Relaxed structures: Ir(111) on Ca-ended CaSnO3(010) (orthorhombic perovskite structure)

The metal film is strained to fit the substrate, and the learned potential PET-MAD placed it. DFT then relaxed the substrate's upper half and the film's two nearest planes, with the rest of the film rigid.

The substrate's slab alone (24 Ca, 72 O and 24 Sn atoms), relaxed in r2SCAN+rVV10:
120
Lattice="5.4976 0 0 0 17.0109 0 0 0 34.1479" pbc="T T F"
O 1.73 1.109 5.5
O 1.015 3.944 5.5
O 1.73 6.779 5.5
O 1.015 9.614 5.5
O 1.73 12.449 5.5
O 1.015 15.284 5.5
Sn 0.097 0.029 5.933
Sn 2.649 2.864 5.933
Sn 0.097 5.699 5.933
Sn 2.649 8.534 5.933
Sn 0.097 11.37 5.933
Sn 2.649 14.205 5.933
O 4.324 1.606 6.255
O 3.92 4.441 6.255
O 4.324 7.276 6.255
O 3.92 10.112 6.255
O 4.324 12.947 6.255
O 3.92 15.782 6.255
Ca 2.863 0.289 7.794
Ca 5.381 3.124 7.794
Ca 2.863 5.959 7.794
Ca 5.381 8.794 7.794
Ca 2.863 11.629 7.794
Ca 5.381 14.465 7.794
O 2.163 2.62 7.878
O 0.584 5.455 7.878
O 2.163 8.29 7.878
O 0.584 11.125 7.878
O 2.163 13.961 7.878
O 0.584 16.796 7.878
O 4.397 1.672 9.361
O 3.848 4.507 9.361
O 4.397 7.342 9.361
O 3.848 10.178 9.361
O 4.397 13.013 9.361
O 3.848 15.848 9.361
Sn 2.748 2.826 9.84
Sn 5.497 5.661 9.84
Sn 2.748 8.496 9.84
Sn 5.497 11.331 9.84
Sn 2.748 14.166 9.84
Sn 5.497 17.002 9.84
O 1.653 1.143 10.271
O 1.094 3.978 10.271
O 1.653 6.813 10.271
O 1.094 9.649 10.271
O 1.653 12.484 10.271
O 1.094 15.319 10.271
O 4.925 0.218 11.799
Ca 0.078 2.528 11.799
O 3.321 3.053 11.799
Ca 2.671 5.364 11.799
O 4.925 5.888 11.799
Ca 0.078 8.199 11.799
O 3.321 8.723 11.799
Ca 2.671 11.034 11.799
O 4.925 11.559 11.799
Ca 0.078 13.869 11.799
O 3.321 14.394 11.799
Ca 2.671 16.704 11.799
O 1.665 1.136 13.341
O 1.083 3.971 13.341
O 1.665 6.806 13.341
O 1.083 9.641 13.341
O 1.665 12.476 13.341
O 1.083 15.311 13.341
Sn 0 -0.001 13.77
Sn 2.748 2.834 13.77
Sn 0 5.669 13.77
Sn 2.748 8.504 13.77
Sn 0 11.339 13.77
Sn 2.748 14.175 13.77
O 4.414 1.696 14.192
O 3.832 4.531 14.192
O 4.414 7.366 14.192
O 3.832 10.201 14.192
O 4.414 13.036 14.192
O 3.832 15.872 14.192
Ca 2.823 0.309 15.729
O 2.182 2.611 15.737
Ca 5.423 3.144 15.729
O 0.566 5.447 15.737
Ca 2.823 5.979 15.729
O 2.182 8.282 15.737
Ca 5.423 8.814 15.729
O 0.566 11.117 15.737
Ca 2.823 11.649 15.729
O 2.182 13.952 15.737
Ca 5.423 14.485 15.729
O 0.566 16.787 15.737
O 4.45 1.726 17.289
O 3.796 4.561 17.289
O 4.45 7.396 17.289
O 3.796 10.232 17.289
O 4.45 13.067 17.289
O 3.796 15.902 17.289
Sn 2.732 2.818 17.718
Sn 0.016 5.653 17.718
Sn 2.732 8.488 17.718
Sn 0.016 11.323 17.718
Sn 2.732 14.159 17.718
Sn 0.016 16.994 17.718
O 1.716 1.08 18.106
O 1.033 3.916 18.106
O 1.716 6.751 18.106
O 1.033 9.586 18.106
O 1.716 12.421 18.106
O 1.033 15.256 18.106
Ca 5.373 2.473 19.487
Ca 2.873 5.308 19.487
Ca 5.373 8.143 19.487
Ca 2.873 10.979 19.487
Ca 5.373 13.814 19.487
Ca 2.873 16.649 19.487
O 5.021 0.227 19.669
O 3.225 3.062 19.669
O 5.021 5.897 19.669
O 3.225 8.732 19.669
O 5.021 11.568 19.669
O 3.225 14.403 19.669

The strained film alone (56 Ir atoms), relaxed in r2SCAN+rVV10:
56
Lattice="5.4976 0 0 0 17.0109 0 0 0 34.1479" pbc="T T F"
Ir 2.07 1.724 22.068
Ir 4.818 1.723 22.068
Ir 0.891 4.154 22.068
Ir 3.64 4.154 22.068
Ir 2.462 6.584 22.068
Ir 5.211 6.584 22.068
Ir 1.284 9.014 22.068
Ir 4.033 9.014 22.068
Ir 0.106 11.444 22.068
Ir 2.855 11.444 22.068
Ir 1.677 13.874 22.068
Ir 4.426 13.874 22.068
Ir 0.499 16.304 22.068
Ir 3.248 16.304 22.068
Ir 1.89 0.122 24.208
Ir 4.639 0.122 24.208
Ir 0.712 2.553 24.208
Ir 3.461 2.553 24.208
Ir 2.283 4.983 24.208
Ir 5.032 4.983 24.208
Ir 1.105 7.413 24.208
Ir 3.854 7.413 24.208
Ir 2.675 9.843 24.208
Ir 5.424 9.843 24.208
Ir 1.497 12.273 24.208
Ir 4.246 12.273 24.208
Ir 0.319 14.703 24.208
Ir 3.068 14.703 24.208
Ir 0.544 0.946 26.345
Ir 3.293 0.946 26.345
Ir 2.115 3.376 26.345
Ir 4.864 3.376 26.345
Ir 0.937 5.806 26.345
Ir 3.686 5.806 26.345
Ir 2.508 8.236 26.345
Ir 5.256 8.236 26.345
Ir 1.33 10.666 26.345
Ir 4.078 10.666 26.345
Ir 0.152 13.097 26.345
Ir 2.9 13.097 26.345
Ir 1.722 15.527 26.345
Ir 4.471 15.527 26.345
Ir 1.984 1.756 28.559
Ir 4.733 1.756 28.559
Ir 0.806 4.186 28.559
Ir 3.555 4.186 28.559
Ir 2.377 6.616 28.559
Ir 5.125 6.616 28.559
Ir 1.199 9.047 28.559
Ir 3.947 9.047 28.559
Ir 0.021 11.477 28.559
Ir 2.769 11.477 28.559
Ir 1.591 13.907 28.559
Ir 4.34 13.907 28.559
Ir 0.413 16.337 28.559
Ir 3.162 16.337 28.559
